Relaxed crystal structures

Ca3Zn4Si4 (Immm), relaxed in r2SCAN:
{"group": "Immm", "cell": {"a": 4.146, "b": 4.201, "c": 24.575}, "sites": [["Ca", "2a", 0, 0, 0], ["Ca", "4j", 0.5, 0, 0.1469], ["Zn", "4i", 0, 0, 0.2505], ["Zn", "4j", 0.5, 0, 0.4055], ["Si", "4i", 0, 0, 0.4523], ["Si", "4j", 0.5, 0, 0.3085]]}

Pr3Au4Si4 (Immm), relaxed in r2SCAN:
{"group": "Immm", "cell": {"a": 4.301, "b": 4.29, "c": 25.063}, "sites": [["Pr", "2a", 0, 0, 0], ["Pr", "4j", 0.5, 0, 0.3515], ["Au", "4i", 0, 0, 0.25], ["Au", "4j", 0.5, 0, 0.095], ["Si", "4i", 0, 0, 0.4525], ["Si", "4j", 0.5, 0, 0.1924]]}

Y3Au4Si4 (Immm), relaxed in r2SCAN:
{"group": "Immm", "cell": {"a": 4.131, "b": 4.211, "c": 24.853}, "sites": [["Y", "2a", 0, 0, 0], ["Y", "4j", 0.5, 0, 0.3526], ["Au", "4i", 0, 0, 0.2523], ["Au", "4j", 0.5, 0, 0.0939], ["Si", "4i", 0, 0, 0.453], ["Si", "4j", 0.5, 0, 0.1901]]}

Th3Au4Si4 (Immm), relaxed in r2SCAN:
{"group": "Immm", "cell": {"a": 4.297, "b": 4.266, "c": 24.928}, "sites": [["Th", "2a", 0, 0, 0], ["Th", "4j", 0.5, 0, 0.3542], ["Au", "4i", 0, 0, 0.2501], ["Au", "4j", 0.5, 0, 0.0964], ["Si", "4i", 0, 0, 0.4525], ["Si", "4j", 0.5, 0, 0.1934]]}
